Relaxed structures from a DFT study of the ligand transfer F* + Si(CH3)4 → CH3* + SiF(CH3)3, which hands CH3 to a top Al atom (originally bonded to 2 O and 2 F) on amorphous Al2O3 with 7.2 F per nm²

They can include metastable forms and reference structures, such as a clean host or a free molecule. Learned potentials proposed many of the starting structures, and made any amorphous part.

A slab (Al36C4F8H18O53Si), relaxed in r2SCAN+rVV10 with the first 52 atoms held:
120
Lattice="10.3634 0 0 -0.0736 10.699 0 0 0 30" pbc="T T F"
H 0.559 4.656 6
H 9.607 0.713 6.199
H 5.632 10.403 6.731
O 0.467 5.129 6.829
O 9.748 10.666 6.761
H 9.216 6.821 7.071
O 5.081 10.394 7.52
H 5.85 3.325 7.611
H 1.074 0.032 7.696
O 8.667 6.339 7.703
O 9.895 2.857 7.856
O 7.309 9.059 7.923
O 7.394 1.112 8.008
O 5.21 2.731 8.013
O 2.407 3.369 8.13
Al 9.449 4.684 8.081
Al 1.776 5.05 8.104
O 2.843 6.349 8.106
Al 8.641 10.293 8.097
O 1.708 0.529 8.281
Al 1.059 2.227 8.485
Al 5.694 1.061 8.626
O 7.882 4.029 8.639
O 9.609 8.793 8.656
Al 8.473 2.212 8.85
Al 5.698 9.097 8.78
Al 8.071 7.672 8.858
O 3.776 9.044 9.201
Al 3.864 3.176 9.336
O 0.419 4.942 9.326
O 9.387 0.712 9.424
Al 3.141 7.388 9.432
O 4.031 1.361 9.509
O 6.329 7.542 9.528
Al 2.936 10.63 9.5
O 5.972 10.427 9.972
Al 6.879 4.149 10.114
O 0.801 2.328 10.245
O 5.134 4.168 10.174
Al 10.305 8.272 10.16
O 1.593 7.613 10.329
O 9.011 7.104 10.36
O 7.605 2.534 10.503
O 2.728 4.054 10.619
Al 0.226 0.58 10.739
O 4.096 6.629 10.674
Al 0.954 4.024 10.781
O 1.936 10.629 10.955
O 7.274 5.504 11.122
Al 5.875 6.843 11.183
O 9.971 9.604 11.252
Al 4.009 4.947 11.604
Al 5.906 10.121 11.643
Al 8.891 5.889 11.677
O 10.032 4.489 11.905
Al 1.995 7.34 12.039
Al 8.095 1.86 12.083
O 6.335 8.456 12.197
O 9.795 1.282 12.25
O 2.37 5.738 12.418
O 6.944 0.591 12.544
O 4.43 10.585 12.546
O 5.286 5.87 12.578
O 0.327 7.496 12.704
Al 2.584 10.464 12.693
Al 10.047 9.175 12.932
O 2.836 8.539 13.047
O 8.021 3.177 13.244
O 3.72 3.94 13.181
O 2.285 1.533 13.263
O 8.698 5.898 13.494
O 0.95 10.197 13.549
Al 0.524 1.217 13.722
Al 9.62 4.146 13.75
Al 5.52 0.523 13.917
Al 7.025 8.544 13.892
O 8.765 8.576 13.914
Al 2.425 4.942 14.029
Al 3.617 2.43 14.088
O 5.47 2.262 14.154
Al 5.185 5.902 14.289
Al 10.145 6.819 14.318
O 0.673 5.237 14.382
O -0.012 2.654 14.58
Al 6.924 3.133 14.661
O 6.48 7.114 14.748
Al 2.873 7.912 14.718
O 3.504 6.25 14.798
O 6.528 10.064 14.769
F 9.436 0.282 14.886
F 3.957 0.676 14.876
O 6.225 4.713 15.068
Al 7.71 5.797 15.08
F 1.164 7.734 15.175
F 2.717 3.469 15.263
O 8.626 4.289 15.439
Al 7.905 0.148 15.724
F 3.736 8.864 15.742
O 7.713 1.91 15.771
F 9.062 6.78 15.785
Al 9.297 2.779 16.028
H 1.958 10.403 16.244
H 1.684 1.447 16.365
C 1.716 0.501 16.915
F 8.096 10.048 17.131
H 5.012 0.127 17.195
H 4.73 1.882 17.191
H 0.71 0.285 17.28
F 9.919 2.597 17.532
C 4.657 0.971 17.793
Si 2.896 0.659 18.371
H 5.327 1.086 18.649
H 3.113 8.922 18.7
H 2.345 3.022 18.866
C 2.784 9.753 19.329
C 2.337 2.089 19.435
H 1.774 9.528 19.681
H 1.315 1.941 19.79
H 3.44 9.79 20.201
H 2.986 2.22 20.305

A slab (Al36C4F8H18O53Si), relaxed in r2SCAN+rVV10 with the first 52 atoms held:
120
Lattice="10.3634 0 0 -0.0736 10.699 0 0 0 30" pbc="T T F"
H 0.559 4.656 6
H 9.607 0.713 6.199
H 5.632 10.403 6.731
O 0.467 5.129 6.829
O 9.748 10.666 6.761
H 9.216 6.821 7.071
O 5.081 10.394 7.52
H 5.85 3.325 7.611
H 1.074 0.032 7.696
O 8.667 6.339 7.703
O 9.895 2.857 7.856
O 7.309 9.059 7.923
O 7.394 1.112 8.008
O 5.21 2.731 8.013
O 2.407 3.369 8.13
Al 9.449 4.684 8.081
Al 1.776 5.05 8.104
O 2.843 6.349 8.106
Al 8.641 10.293 8.097
O 1.708 0.529 8.281
Al 1.059 2.227 8.485
Al 5.694 1.061 8.626
O 7.882 4.029 8.639
O 9.609 8.793 8.656
Al 8.473 2.212 8.85
Al 5.698 9.097 8.78
Al 8.071 7.672 8.858
O 3.776 9.044 9.201
Al 3.864 3.176 9.336
O 0.419 4.942 9.326
O 9.387 0.712 9.424
Al 3.141 7.388 9.432
O 4.031 1.361 9.509
O 6.329 7.542 9.528
Al 2.936 10.63 9.5
O 5.972 10.427 9.972
Al 6.879 4.149 10.114
O 0.801 2.328 10.245
O 5.134 4.168 10.174
Al 10.305 8.272 10.16
O 1.593 7.613 10.329
O 9.011 7.104 10.36
O 7.605 2.534 10.503
O 2.728 4.054 10.619
Al 0.226 0.58 10.739
O 4.096 6.629 10.674
Al 0.954 4.024 10.781
O 1.936 10.629 10.955
O 7.274 5.504 11.122
Al 5.875 6.843 11.183
O 9.971 9.604 11.252
Al 4.009 4.947 11.604
Al 5.907 10.121 11.643
Al 8.89 5.889 11.677
O 10.032 4.49 11.905
Al 1.994 7.339 12.039
Al 8.096 1.859 12.083
O 6.335 8.455 12.196
O 9.796 1.282 12.25
O 2.369 5.738 12.418
O 6.947 0.589 12.543
O 4.431 10.585 12.547
O 5.286 5.87 12.578
O 0.327 7.496 12.704
Al 2.584 10.464 12.692
Al 10.047 9.176 12.932
O 2.835 8.539 13.046
O 8.022 3.178 13.243
O 3.72 3.941 13.182
O 2.287 1.532 13.264
O 8.698 5.899 13.494
O 0.95 10.198 13.549
Al 0.526 1.217 13.722
Al 9.62 4.146 13.749
Al 5.521 0.524 13.917
Al 7.025 8.544 13.892
O 8.765 8.576 13.915
Al 2.425 4.943 14.029
O 5.472 2.264 14.147
Al 3.619 2.431 14.089
Al 5.184 5.901 14.289
Al 10.144 6.819 14.318
O 0.672 5.237 14.382
O -0.012 2.654 14.58
Al 6.925 3.134 14.661
O 6.479 7.114 14.748
Al 2.873 7.913 14.718
O 3.503 6.251 14.797
O 6.529 10.063 14.768
F 9.437 0.282 14.887
F 3.96 0.682 14.879
O 6.224 4.713 15.067
Al 7.709 5.797 15.08
F 1.163 7.734 15.174
F 2.717 3.469 15.264
O 8.624 4.287 15.438
Al 7.906 0.147 15.723
F 3.734 8.867 15.74
O 7.712 1.908 15.77
F 9.061 6.78 15.785
Al 9.296 2.778 16.028
H 1.952 10.415 16.228
H 1.682 1.458 16.393
C 1.712 0.498 16.919
F 8.095 10.047 17.131
H 5.019 0.151 17.199
H 4.702 1.9 17.212
H 0.706 0.275 17.28
F 9.918 2.6 17.533
C 4.647 0.981 17.804
Si 2.893 0.624 18.378
H 3.153 8.885 18.629
H 5.314 1.101 18.662
H 2.303 2.963 18.953
C 2.815 9.689 19.287
C 2.31 2.01 19.488
H 1.814 9.434 19.643
H 1.29 1.83 19.835
H 3.481 9.71 20.153
H 2.953 2.12 20.364

A slab (Al36C4F8H18O53Si), relaxed in r2SCAN+rVV10 with the first 52 atoms held:
120
Lattice="10.3634 0 0 -0.0736 10.699 0 0 0 30" pbc="T T F"
H 0.559 4.656 6
H 9.607 0.713 6.199
H 5.632 10.403 6.731
O 0.467 5.129 6.829
O 9.748 10.666 6.761
H 9.216 6.821 7.071
O 5.081 10.394 7.52
H 5.85 3.325 7.611
H 1.074 0.032 7.696
O 8.667 6.339 7.703
O 9.895 2.857 7.856
O 7.309 9.059 7.923
O 7.394 1.112 8.008
O 5.21 2.731 8.013
O 2.407 3.369 8.13
Al 9.449 4.684 8.081
Al 1.776 5.05 8.104
O 2.843 6.349 8.106
Al 8.641 10.293 8.097
O 1.708 0.529 8.281
Al 1.059 2.227 8.485
Al 5.694 1.061 8.626
O 7.882 4.029 8.639
O 9.609 8.793 8.656
Al 8.473 2.212 8.85
Al 5.698 9.097 8.78
Al 8.071 7.672 8.858
O 3.776 9.044 9.201
Al 3.864 3.176 9.336
O 0.419 4.942 9.326
O 9.387 0.712 9.424
Al 3.141 7.388 9.432
O 4.031 1.361 9.509
O 6.329 7.542 9.528
Al 2.936 10.63 9.5
O 5.972 10.427 9.972
Al 6.879 4.149 10.114
O 0.801 2.328 10.245
O 5.134 4.168 10.174
Al 10.305 8.272 10.16
O 1.593 7.613 10.329
O 9.011 7.104 10.36
O 7.605 2.534 10.503
O 2.728 4.054 10.619
Al 0.226 0.58 10.739
O 4.096 6.629 10.674
Al 0.954 4.024 10.781
O 1.936 10.629 10.955
O 7.274 5.504 11.122
Al 5.875 6.843 11.183
O 9.971 9.604 11.252
Al 4.009 4.947 11.604
Al 8.891 5.891 11.679
Al 5.904 10.126 11.65
O 10.034 4.492 11.904
Al 1.987 7.332 12.035
Al 8.095 1.859 12.082
O 9.797 1.283 12.245
O 6.332 8.458 12.2
O 2.368 5.735 12.42
O 6.95 0.589 12.544
O 5.288 5.87 12.579
O 4.431 10.583 12.578
O 0.315 7.489 12.693
Al 2.584 10.451 12.69
Al 10.045 9.172 12.93
O 2.826 8.537 13.026
O 8.034 3.178 13.243
O 3.721 3.939 13.181
O 2.305 1.515 13.279
O 8.702 5.896 13.498
O 0.947 10.196 13.547
Al 0.535 1.22 13.703
Al 9.629 4.146 13.747
Al 5.517 0.524 13.942
Al 7.024 8.546 13.896
O 8.766 8.585 13.921
Al 2.432 4.943 14.034
O 5.483 2.27 14.126
Al 3.626 2.436 14.102
Al 5.195 5.903 14.291
Al 10.153 6.813 14.313
O 0.678 5.237 14.382
O 0.004 2.652 14.564
Al 6.931 3.132 14.653
Al 2.893 7.919 14.703
O 3.514 6.255 14.793
O 6.493 7.111 14.752
O 6.537 10.067 14.774
F 9.454 0.293 14.897
F 3.981 0.739 14.961
O 6.237 4.711 15.067
Al 7.722 5.793 15.087
F 1.179 7.737 15.139
F 2.714 3.476 15.264
O 8.643 4.282 15.447
F 3.834 8.905 15.619
Al 7.921 0.143 15.719
O 7.712 1.905 15.764
F 9.078 6.78 15.787
Al 9.311 2.758 16.009
H 0.616 9.764 16.514
H 2.219 10.403 16.928
F 8.088 10.046 17.132
C 1.233 10.151 17.327
H 1.721 6.795 17.447
F 9.982 2.472 17.476
H 0.836 0.372 17.686
H 3.264 7.612 17.781
C 2.28 7.369 18.191
H 9.446 7.964 18.453
Si 1.353 8.914 18.733
H 2.438 6.704 19.044
C 9.999 8.419 19.278
H 9.421 9.285 19.609
H 3.297 9.995 19.842
H 10.035 7.699 20.1
C 2.289 9.704 20.148
H 1.779 10.602 20.502
H 2.385 9.02 20.995

A slab (Al36CF7H9O53), relaxed in r2SCAN+rVV10 with the first 52 atoms held:
106
Lattice="10.3634 0 0 -0.0736 10.699 0 0 0 30" pbc="T T F"
H 0.559 4.656 6
H 9.607 0.713 6.199
H 5.632 10.403 6.731
O 0.467 5.129 6.829
O 9.748 10.666 6.761
H 9.216 6.821 7.071
O 5.081 10.394 7.52
H 5.85 3.325 7.611
H 1.074 0.032 7.696
O 8.667 6.339 7.703
O 9.895 2.857 7.856
O 7.309 9.059 7.923
O 7.394 1.112 8.008
O 5.21 2.731 8.013
O 2.407 3.369 8.13
Al 9.449 4.684 8.081
Al 1.776 5.05 8.104
O 2.843 6.349 8.106
Al 8.641 10.293 8.097
O 1.708 0.529 8.281
Al 1.059 2.227 8.485
Al 5.694 1.061 8.626
O 7.882 4.029 8.639
O 9.609 8.793 8.656
Al 8.473 2.212 8.85
Al 5.698 9.097 8.78
Al 8.071 7.672 8.858
O 3.776 9.044 9.201
Al 3.864 3.176 9.336
O 0.419 4.942 9.326
O 9.387 0.712 9.424
Al 3.141 7.388 9.432
O 4.031 1.361 9.509
O 6.329 7.542 9.528
Al 2.936 10.63 9.5
O 5.972 10.427 9.972
Al 6.879 4.149 10.114
O 0.801 2.328 10.245
O 5.134 4.168 10.174
Al 10.305 8.272 10.16
O 1.593 7.613 10.329
O 9.011 7.104 10.36
O 7.605 2.534 10.503
O 2.728 4.054 10.619
Al 0.226 0.58 10.739
O 4.096 6.629 10.674
Al 0.954 4.024 10.781
O 1.936 10.629 10.955
O 7.274 5.504 11.122
Al 5.875 6.843 11.183
O 9.971 9.604 11.252
Al 4.009 4.947 11.604
Al 5.932 10.041 11.628
Al 8.885 5.906 11.689
O 10.012 4.5 11.888
Al 1.944 7.304 12.029
Al 8.143 1.856 12.07
O 6.392 8.417 12.226
O 9.824 1.241 12.284
O 2.34 5.71 12.409
O 6.985 0.557 12.492
O 5.276 5.874 12.578
O 4.476 10.55 12.602
O 0.277 7.469 12.668
Al 2.614 10.382 12.699
Al 10.039 9.161 12.917
O 2.822 8.507 12.979
O 7.899 3.134 13.214
O 3.736 3.988 13.198
O 8.652 5.872 13.508
O 0.955 10.166 13.494
O 2.49 1.349 13.572
Al 9.599 4.192 13.742
Al 5.734 0.496 13.795
Al 0.606 1.185 13.816
Al 7.059 8.503 13.994
O 8.818 8.532 13.969
Al 3.621 2.566 14.136
Al 2.363 5.022 14.062
O 0.106 2.786 14.343
Al 5.174 5.886 14.292
Al 10.048 6.891 14.345
O 5.302 2.047 14.44
O 0.629 5.341 14.402
Al 2.826 7.986 14.689
Al 6.968 3.057 14.752
O 3.492 6.334 14.793
O 6.493 7.039 14.789
O 6.399 9.966 14.783
O 6.154 4.623 15.057
Al 7.688 5.662 15.116
F 1.124 7.806 15.146
F 2.698 3.577 15.285
F 10.177 0.72 15.371
O 8.558 4.083 15.387
F 3.556 9.217 15.511
O 7.729 1.681 15.635
Al 9.422 2.394 15.822
F 9.003 6.662 15.829
Al 7.13 0.099 16.336
F 8.292 9.769 16.752
H 4.815 0.915 17.152
F 9.988 2.582 17.356
C 5.676 0.396 17.582
H 5.223 10.148 17.972
H 6.002 0.988 18.442
